Relaxed structures: Pm-3m PdCu3(100) on C2/c BiVO4(010)

2 cells of PdCu3(100) on 1 of BiVO4(010), with [01-1] along [001]; the film is strained by −1.3% and −1.4% in the plane and +1.8% along its normal. The learned potential PET-MAD placed the film on the substrate, for up to three pairs of terminations. DFT then relaxed up to 6 Å on each side of the interface, with the rest of the substrate held and the rest of the film rigid, and the same atoms of each slab alone.

The interface (8 Bi, 24 Cu, 32 O, 8 Pd and 8 V atoms), relaxed in r2SCAN+rVV10:
80
Lattice="5.1104 0 0 0.0016 5.1177 0 0 0 50.4" pbc="T T F"
O 2.017 1.145 6.83
O 0.517 3.979 6.835
V 1.276 0.001 7.772
Bi 3.841 2.563 7.806
O 5.075 0.831 8.678
O 2.606 4.291 8.658
O 2.585 1.801 9.617
O 5.09 3.321 9.611
V 1.279 2.558 10.513
Bi 3.837 5.117 10.515
O 0.594 1.327 11.459
O 1.96 3.794 11.453
O 3.12 1.288 12.561
O 4.547 3.829 12.561
Bi 1.278 0 13.478
V 3.834 2.559 13.483
O 0 1.835 14.399
O 2.557 3.282 14.399
O 2.556 0.724 15.437
O 0.001 4.394 15.437
V 3.833 0 16.353
Bi 1.278 2.559 16.358
O 4.546 1.271 17.275
O 3.121 3.847 17.275
O 1.991 1.271 18.343
O 0.566 3.847 18.343
V 1.278 0 19.265
Bi 3.834 2.559 19.26
O 0.001 0.724 20.181
O 2.556 4.394 20.181
O 2.555 1.835 21.219
O 0.001 3.282 21.219
Bi 3.833 0 22.14
V 1.278 2.559 22.135
O 0.565 1.288 23.057
O 1.992 3.83 23.057
O 3.104 1.287 24.143
O 4.55 3.798 24.132
Bi 1.292 5.111 25.037
V 3.839 2.546 25.059
O 5.1 1.778 25.987
O 2.603 3.305 26.005
O 2.462 0.732 26.98
O 0.043 4.314 27.032
V 3.846 0.063 27.813
Bi 1.259 2.554 27.897
O 4.518 1.403 28.672
O 3.208 4.126 29.008
Cu 4.599 1.498 30.627
Cu 4.551 4.004 30.589
Cu 1.937 4.072 30.585
Cu 2.007 1.544 30.709
Cu 0.724 0.232 32.453
Pd 3.288 0.215 32.454
Pd 0.709 2.818 32.462
Cu 3.276 2.779 32.486
Cu 1.998 1.504 34.316
Cu 4.565 1.504 34.318
Cu 2.008 4.067 34.324
Cu 4.558 4.067 34.331
Cu 0.729 0.227 36.174
Pd 3.284 0.227 36.174
Pd 0.73 2.786 36.174
Cu 3.285 2.786 36.174
Cu 2.007 1.506 38.039
Cu 4.562 1.506 38.039
Cu 2.007 4.065 38.039
Cu 4.563 4.065 38.039
Cu 0.729 0.227 39.87
Pd 3.286 0.226 39.875
Pd 0.731 2.785 39.875
Cu 3.285 2.786 39.87
Cu 2.01 1.509 41.727
Cu 4.563 1.507 41.726
Cu 2.008 4.066 41.726
Cu 4.566 4.068 41.727
Cu 0.731 0.227 43.439
Cu 3.287 2.786 43.439
Pd 3.286 0.227 43.602
Pd 0.731 2.785 43.602

The strained slab of Pm-3m PdCu3(100) alone (24 Cu and 8 Pd atoms), relaxed in r2SCAN+rVV10:
32
Lattice="5.1104 0 0 0.0016 5.1177 0 0 0 26.88" pbc="T T F"
Cu 2 1.471 6.978
Cu 4.555 1.471 6.978
Cu 2.001 4.03 6.978
Cu 4.556 4.03 6.978
Cu 0.722 0.192 8.788
Pd 3.278 0.192 8.78
Pd 0.723 2.751 8.78
Cu 3.278 2.751 8.788
Cu 2 1.472 10.638
Cu 4.555 1.472 10.639
Cu 2 4.031 10.639
Cu 4.556 4.03 10.638
Cu 0.723 0.193 12.474
Pd 3.278 0.193 12.474
Pd 0.724 2.752 12.474
Cu 3.279 2.752 12.474
Cu 2.001 1.472 14.338
Cu 4.556 1.472 14.338
Cu 2.002 4.031 14.338
Cu 4.557 4.031 14.338
Cu 0.723 0.193 16.17
Pd 3.28 0.192 16.175
Pd 0.726 2.751 16.175
Cu 3.279 2.752 16.17
Cu 2.004 1.475 18.027
Cu 4.557 1.473 18.026
Cu 2.003 4.032 18.026
Cu 4.56 4.034 18.027
Cu 0.726 0.193 19.739
Cu 3.282 2.752 19.739
Pd 3.28 0.193 19.902
Pd 0.726 2.751 19.902

The interface (8 Bi, 24 Cu, 32 O, 8 Pd and 8 V atoms), relaxed in r2SCAN+rVV10:
80
Lattice="5.1104 0 0 0.0016 5.1177 0 0 0 50.4" pbc="T T F"
O 2.406 1.825 6.82
O 0.123 3.327 6.849
V 1.275 2.559 7.775
Bi 3.843 5.098 7.806
O 0.452 1.229 8.661
O 2.111 3.873 8.672
O 3.075 1.259 9.617
O 4.592 3.86 9.618
Bi 1.28 0.001 10.521
V 3.83 2.558 10.517
O 5.068 1.871 11.457
O 2.597 3.245 11.462
O 2.556 0.724 12.549
O 0.001 4.394 12.549
V 3.833 0 13.465
Bi 1.278 2.559 13.47
O 4.546 1.271 14.387
O 3.121 3.847 14.387
O 1.991 1.271 15.455
O 0.566 3.847 15.455
V 1.278 0 16.377
Bi 3.834 2.559 16.372
O 0.001 0.724 17.293
O 2.556 4.394 17.293
O 2.555 1.835 18.331
O 0.001 3.282 18.331
V 1.278 2.559 19.247
Bi 3.833 0 19.252
O 0.565 1.288 20.169
O 1.992 3.83 20.169
O 3.12 1.288 21.237
O 4.547 3.829 21.237
Bi 1.278 0 22.154
V 3.834 2.559 22.159
O 0 1.835 23.075
O 2.557 3.282 23.075
O 2.563 0.735 24.14
O 5.077 4.396 24.131
Bi 1.274 2.548 25.038
V 3.825 5.113 25.059
O 4.578 1.23 26.003
O 3.058 3.857 25.991
O 2.008 1.377 26.995
O 0.479 3.804 27.04
V 1.345 5.107 27.823
Bi 3.832 2.582 27.907
O 2.687 4.431 28.68
O 0.289 0.623 29.022
Cu 0.231 1.899 30.593
Cu 2.773 4.348 30.636
Cu 0.166 4.397 30.598
Cu 2.818 1.828 30.717
Pd 1.49 0.544 32.462
Cu 4.05 0.556 32.494
Cu 1.508 3.112 32.461
Pd 4.089 3.127 32.471
Cu 0.226 1.827 34.333
Cu 2.777 1.837 34.325
Cu 0.227 4.391 34.34
Cu 2.778 4.383 34.326
Pd 1.501 0.548 36.182
Cu 4.056 0.548 36.182
Cu 1.502 3.107 36.182
Pd 4.057 3.107 36.182
Cu 0.224 1.828 38.047
Cu 2.779 1.828 38.047
Cu 0.225 4.386 38.047
Cu 2.78 4.386 38.047
Pd 1.503 0.547 39.883
Cu 4.056 0.548 39.878
Cu 1.502 3.107 39.878
Pd 4.059 3.106 39.883
Cu 0.227 1.83 41.735
Cu 2.78 1.828 41.735
Cu 0.226 4.387 41.735
Cu 2.783 4.389 41.735
Cu 4.059 0.549 43.448
Cu 1.504 3.107 43.448
Pd 1.503 0.548 43.611
Pd 4.059 3.107 43.611

The interface (8 Bi, 24 Cu, 32 O, 8 Pd and 8 V atoms), relaxed in r2SCAN+rVV10:
80
Lattice="5.1104 0 0 0.0016 5.1177 0 0 0 50.4" pbc="T T F"
O 2.017 1.145 6.87
O 0.517 3.979 6.875
V 1.276 0.001 7.812
Bi 3.841 2.563 7.846
O 5.075 0.831 8.718
O 2.606 4.291 8.698
O 2.585 1.801 9.658
O 5.09 3.321 9.651
V 1.279 2.558 10.553
Bi 3.837 5.117 10.555
O 0.594 1.327 11.499
O 1.96 3.794 11.493
O 3.12 1.288 12.601
O 4.547 3.829 12.601
Bi 1.278 0 13.518
V 3.834 2.559 13.523
O 0 1.835 14.439
O 2.557 3.282 14.439
O 2.556 0.724 15.477
O 0.001 4.394 15.477
V 3.833 0 16.393
Bi 1.278 2.559 16.398
O 4.546 1.271 17.315
O 3.121 3.847 17.315
O 1.991 1.271 18.383
O 0.566 3.847 18.383
V 1.278 0 19.305
Bi 3.834 2.559 19.3
O 0.001 0.724 20.221
O 2.556 4.394 20.221
O 2.555 1.835 21.259
O 0.001 3.282 21.259
Bi 3.833 0 22.18
V 1.278 2.559 22.175
O 0.565 1.288 23.097
O 1.992 3.83 23.097
O 3.113 1.308 24.179
O 4.551 3.805 24.178
Bi 1.279 0 25.082
V 3.832 2.558 25.108
O 5.08 1.788 26.04
O 2.587 3.327 26.04
O 2.491 0.775 27.013
O 0.053 4.338 27.02
V 3.833 0.014 27.828
Bi 1.27 2.561 27.973
O 4.526 1.246 28.81
O 3.148 3.942 28.857
Pd 2.387 1.398 30.57
Pd 5.081 3.772 30.55
Cu 4.97 1.218 30.733
Cu 2.49 3.956 30.729
Cu 1.176 0.023 32.459
Cu 3.734 0.026 32.478
Cu 1.177 2.593 32.468
Cu 3.736 2.589 32.47
Pd 2.452 1.308 34.324
Cu 5.01 1.308 34.324
Cu 2.459 3.866 34.327
Pd 5.015 3.865 34.328
Cu 1.179 0.028 36.176
Cu 3.734 0.028 36.176
Cu 1.18 2.587 36.176
Cu 3.735 2.587 36.176
Pd 2.457 1.307 38.04
Cu 5.012 1.307 38.04
Cu 2.458 3.866 38.04
Pd 5.013 3.866 38.04
Cu 1.177 0.027 39.875
Cu 3.73 0.025 39.876
Cu 1.175 2.583 39.876
Cu 3.733 2.586 39.875
Pd 2.456 1.306 41.735
Cu 5.011 1.306 41.725
Cu 2.457 3.865 41.725
Pd 5.012 3.865 41.735
Cu 1.179 0.027 43.536
Cu 3.734 0.027 43.536
Cu 1.179 2.586 43.536
Cu 3.735 2.585 43.536

The strained slab of Pm-3m PdCu3(100) alone (24 Cu and 8 Pd atoms), relaxed in r2SCAN+rVV10:
32
Lattice="5.1104 0 0 0.0016 5.1177 0 0 0 26.88" pbc="T T F"
Pd 2.45 1.305 6.976
Pd 5.008 3.864 6.976
Cu 5.005 1.305 7.144
Cu 2.452 3.862 7.147
Cu 1.173 0.026 8.855
Cu 3.729 0.026 8.854
Cu 1.168 2.583 8.854
Cu 3.728 2.583 8.854
Pd 2.45 1.304 10.705
Cu 5.004 1.306 10.712
Cu 2.452 3.864 10.712
Pd 5.007 3.865 10.706
Cu 1.172 0.027 12.544
Cu 3.727 0.027 12.544
Cu 1.173 2.586 12.544
Cu 3.728 2.586 12.544
Pd 2.45 1.307 14.408
Cu 5.005 1.307 14.408
Cu 2.451 3.866 14.408
Pd 5.006 3.866 14.408
Cu 1.17 0.026 16.243
Cu 3.723 0.024 16.244
Cu 1.168 2.583 16.244
Cu 3.726 2.585 16.243
Pd 2.449 1.305 18.102
Cu 5.004 1.306 18.093
Cu 2.45 3.864 18.093
Pd 5.005 3.864 18.102
Cu 1.172 0.026 19.904
Cu 3.727 0.027 19.904
Cu 1.172 2.585 19.904
Cu 3.728 2.585 19.904
